Relaxed crystal structures

Sr7Mn4O15 (P21/c), relaxed in r2SCAN+U:
{"group": "P2_1/c", "cell": {"a": 6.821, "b": 9.629, "c": 10.378, "beta": 91.85}, "sites": [["Sr", "2a", 0, 0, 0], ["Sr", "4e", 0.1493, 0.1497, 0.303], ["Sr", "4e", 0.3223, 0.0026, 0.6677], ["Sr", "4e", 0.4982, 0.6859, 0.4655], ["Mn", "4e", 0.0757, 0.666, 0.9259], ["Mn", "4e", 0.2784, 0.6693, 0.7212], ["O", "2c", 0, 0, 0.5], ["O", "4e", 0.007, 0.6008, 0.7537], ["O", "4e", 0.1629, 0.245, 0.5479], ["O", "4e", 0.1784, 0.6754, 0.3377], ["O", "4e", 0.1831, 0.7246, 0.083], ["O", "4e", 0.3372, 0.5818, 0.8842], ["O", "4e", 0.3397, 0.5185, 0.6237], ["O", "4e", 0.476, 0.2473, 0.7879]]}

Sr4Mn3O10 (Cmce), relaxed in r2SCAN+U:
{"group": "Cmce", "cell": {"a": 5.477, "b": 12.416, "c": 12.588}, "sites": [["Sr", "8f", 0, 0.0319, 0.358], ["Sr", "8f", 0, 0.2389, 0.1144], ["Mn", "4a", 0, 0, 0], ["Mn", "8f", 0, 0.1297, 0.8477], ["O", "8e", 0.25, 0.3825, 0.25], ["O", "8f", 0, 0.0364, 0.1461], ["O", "8f", 0, 0.2258, 0.3457], ["O", "16g", 0.2285, 0.1087, 0.9634]]}

Sr16Mn8O29 (P1), relaxed in r2SCAN+U:
{"group": "P1", "cell": {"a": 6.829, "b": 10.244, "c": 10.803, "alpha": 90.12, "beta": 90.06, "gamma": 104.39}, "sites": [["Sr", "1a", 0, 0, 0], ["Sr", "1a", 0.0031, 0.9868, 0.5052], ["Sr", "1a", 0.1775, 0.5864, 0.2625], ["Sr", "1a", 0.1966, 0.6032, 0.765], ["Sr", "1a", 0.2336, 0.231, 0.2506], ["Sr", "1a", 0.2566, 0.2436, 0.7556], ["Sr", "1a", 0.4243, 0.8469, 0.5083], ["Sr", "1a", 0.4464, 0.8504, 0.0034], ["Sr", "1a", 0.4817, 0.493, 0.512], ["Sr", "1a", 0.5067, 0.491, 0.01], ["Sr", "1a", 0.6766, 0.0841, 0.2491], ["Sr", "1a", 0.6817, 0.1011, 0.7543], ["Sr", "1a", 0.7359, 0.7343, 0.2607], ["Sr", "1a", 0.754, 0.7502, 0.764], ["Sr", "1a", 0.9284, 0.3508, 0.0065], ["Sr", "1a", 0.9446, 0.3374, 0.5082], ["Mn", "1a", 0.2128, 0.9153, 0.253], ["Mn", "1a", 0.2171, 0.921, 0.7595], ["Mn", "1a", 0.463, 0.1677, 0.006], ["Mn", "1a", 0.4708, 0.1692, 0.5055], ["Mn", "1a", 0.7111, 0.4151, 0.2613], ["Mn", "1a", 0.7202, 0.4201, 0.755], ["Mn", "1a", 0.9581, 0.665, 0.5085], ["Mn", "1a", 0.9725, 0.6725, 0.0078], ["O", "1a", 0.081, 0.7852, 0.6406], ["O", "1a", 0.083, 0.7872, 0.3686], ["O", "1a", 0.105, 0.8057, 0.8946], ["O", "1a", 0.1811, 0.5826, 0.5182], ["O", "1a", 0.2142, 0.6006, 0.018], ["O", "1a", 0.2276, 0.2493, 0.0065], ["O", "1a", 0.2474, 0.2538, 0.4965], ["O", "1a", 0.3286, 0.0307, 0.1207], ["O", "1a", 0.3331, 0.036, 0.6332], ["O", "1a", 0.3464, 0.0525, 0.8748], ["O", "1a", 0.355, 0.0552, 0.3773], ["O", "1a", 0.4355, 0.8269, 0.2478], ["O", "1a", 0.4525, 0.8436, 0.7581], ["O", "1a", 0.471, 0.4831, 0.2682], ["O", "1a", 0.4962, 0.5072, 0.7495], ["O", "1a", 0.5781, 0.284, 0.142], ["O", "1a", 0.5889, 0.2944, 0.8905], ["O", "1a", 0.6056, 0.3056, 0.6195], ["O", "1a", 0.6988, 0.0931, 0.0047], ["O", "1a", 0.7109, 0.096, 0.4976], ["O", "1a", 0.721, 0.7375, 0.5163], ["O", "1a", 0.748, 0.7572, 0.0163], ["O", "1a", 0.8163, 0.5204, 0.4042], ["O", "1a", 0.8502, 0.549, 0.8674], ["O", "1a", 0.8532, 0.5554, 0.1361], ["O", "1a", 0.9321, 0.3286, 0.2658], ["O", "1a", 0.9616, 0.3494, 0.7485], ["O", "1a", 0.9705, 0.9831, 0.2447], ["O", "1a", 0.9809, -0.0006, 0.7562]]}

Sr13Mn8O30 (P-1), relaxed in r2SCAN+U:
{"group": "P-1", "cell": {"a": 6.784, "b": 9.658, "c": 10.506, "alpha": 90.77, "beta": 91.83, "gamma": 90.82}, "sites": [["Sr", "1a", 0, 0, 0], ["Sr", "2i", 0.1443, 0.8481, 0.304], ["Sr", "2i", 0.1448, 0.6446, 0.7863], ["Sr", "2i", 0.3277, 0.504, 0.1832], ["Sr", "2i", 0.3302, 0.9977, 0.6781], ["Sr", "2i", 0.5014, 0.3167, 0.4699], ["Sr", "2i", 0.4998, 0.1883, 0.9693], ["Mn", "2i", 0.0858, 0.3323, 0.9278], ["Mn", "2i", 0.0852, 0.1664, 0.4252], ["Mn", "2i", 0.2797, 0.1671, 0.2196], ["Mn", "2i", 0.2828, 0.3306, 0.7213], ["O", "1b", 0, 0, 0.5], ["O", "1c", 0, 0.5, 0], ["O", "2i", 0.0102, 0.0985, 0.2541], ["O", "2i", 0.0153, 0.3931, 0.762], ["O", "2i", 0.1641, 0.7283, 0.0388], ["O", "2i", 0.1715, 0.7869, 0.5462], ["O", "2i", 0.174, 0.1719, 0.8425], ["O", "2i", 0.1869, 0.3163, 0.336], ["O", "2i", 0.1886, 0.2763, 0.086], ["O", "2i", 0.1923, 0.2212, 0.5836], ["O", "2i", 0.3354, 0.0807, 0.382], ["O", "2i", 0.339, 0.4147, 0.8874], ["O", "2i", 0.3357, 0.014, 0.1201], ["O", "2i", 0.3732, 0.4819, 0.6411], ["O", "2i", 0.4682, 0.7603, 0.7867], ["O", "2i", 0.4732, 0.7522, 0.2822]]}

Sr2MnO4 (I4/mmm), relaxed in r2SCAN+U:
{"group": "I4/mmm", "cell": {"a": 3.789, "c": 12.494}, "sites": [["Sr", "4e", 0, 0, 0.3557], ["Mn", "2a", 0, 0, 0], ["O", "4c", 0, 0.5, 0], ["O", "4e", 0, 0, 0.1554]]}
